Relaxed surfaces of Sr8TiZr3Ge4O24 (Pm-3m)

Miller indices refer to the conventional cell with roughly a = 7.9 Å. A slab's termination, or an adsorbate's site, needn't be the most stable one. Unless it was free, the lattice is the bulk crystal's, which may come from another functional.

A (210) slab (12 Ge, 72 O, 24 Sr, 3 Ti and 9 Zr atoms), relaxed in r2SCAN with the first 60 atoms held:
120
Lattice="7.8745 0 0 0 17.608 0 0 0 26.9705" pbc="T T F"
Sr 1.937 2.655 11.216
Sr 5.937 2.655 11.216
O 3.937 7.116 11.222
O 0 6.954 11.302
Sr 1.937 11.487 11.272
Sr 5.937 11.487 11.272
O 3.937 15.758 11.302
O 0 15.857 11.253
O 0 0.836 12.049
Ge 0 5.282 12.138
O 1.869 5.282 12.138
Zr 3.937 5.282 12.138
O 6.005 5.282 12.138
O 3.937 9.648 12.066
Ti 0 14.086 12.138
O 1.979 14.086 12.138
Ge 3.937 14.086 12.138
O 5.895 14.086 12.138
O 3.937 0.917 12.211
O 0 9.729 12.227
O 0 3.611 12.974
O 0 12.316 13.024
O 3.937 12.414 12.974
Sr 1.937 16.686 13.005
Sr 5.937 16.686 13.005
O 3.937 3.449 13.055
Sr 1.937 7.91 13.061
Sr 5.937 7.91 13.061
O 3.937 14.922 13.81
Zr 0 1.761 13.899
O 2.05 1.761 13.899
Ge 3.937 1.761 13.899
O 5.825 1.761 13.899
O 0 6.158 13.89
Ge 0 10.565 13.899
O 1.869 10.565 13.899
Zr 3.937 10.565 13.899
O 6.005 10.565 13.899
O 0 14.972 13.909
O 3.937 6.207 13.988
O 3.937 0.073 14.743
Sr 1.937 13.22 14.738
Sr 5.937 13.22 14.738
Sr 1.937 4.444 14.794
Sr 5.937 4.444 14.794
O 3.937 8.715 14.824
O 0 8.814 14.775
O 0 17.519 14.824
O 3.937 2.605 15.587
O 0 11.401 15.571
O 0 2.686 15.749
Ti 0 7.043 15.66
O 1.979 7.043 15.66
Ge 3.937 7.043 15.66
O 5.895 7.043 15.66
O 3.937 11.482 15.733
Ge 0 15.847 15.66
O 1.869 15.847 15.66
Zr 3.937 15.847 15.66
O 6.005 15.847 15.66
O 0 4.919 7.713
O 3.937 13.983 7.756
O 2.242 3.674 8.397
O 5.632 3.674 8.397
O 1.662 12.517 8.355
O 6.213 12.517 8.355
Zr 3.937 12.319 8.514
Ti 0 3.527 8.646
O 0 7.602 8.648
O 3.937 16.504 8.663
Ge 3.937 3.436 8.833
Ge 0 12.257 8.872
Sr 1.783 6.145 9.367
Sr 6.091 6.145 9.367
Sr 2.164 14.988 9.39
Sr 5.711 14.988 9.39
O 0 1.716 9.52
O 3.937 10.445 9.512
O 3.937 1.955 9.734
O 0 10.727 9.681
O 3.937 4.62 10.179
Zr 0 8.74 10.163
Zr 3.937 17.581 10.191
O 0 4.357 10.334
O 2.127 8.647 10.263
O 5.748 8.647 10.263
O 0 13.344 10.301
O 1.783 17.457 10.252
O 6.091 17.457 10.252
Ge 0 0.086 10.441
O 3.937 13.152 10.39
Ge 3.937 8.874 10.466
O 3.937 5.296 16.417
O 0 14.072 16.409
O 0 5.24 16.524
Sr 1.774 9.573 16.602
Sr 6.1 9.573 16.602
O 3.937 13.994 16.607
Sr 2.146 0.823 16.652
Sr 5.728 0.823 16.652
Ge 0 3.641 17.222
Ge 3.937 12.373 17.242
O 0 7.676 17.394
O 3.937 7.857 17.371
O 0 16.656 17.402
O 3.937 16.516 17.542
Zr 3.937 3.504 17.749
Zr 0 12.262 17.745
O 1.631 3.488 17.814
O 6.243 3.488 17.814
O 2.303 12.203 17.823
O 5.572 12.203 17.823
Sr 2.14 6.281 18.108
Sr 5.734 6.281 18.108
O 3.937 1.664 18.19
O 0 10.408 18.157
Sr 1.781 15.07 18.15
Sr 6.094 15.07 18.15
O 3.937 4.928 19.095
O 0 13.679 19.1
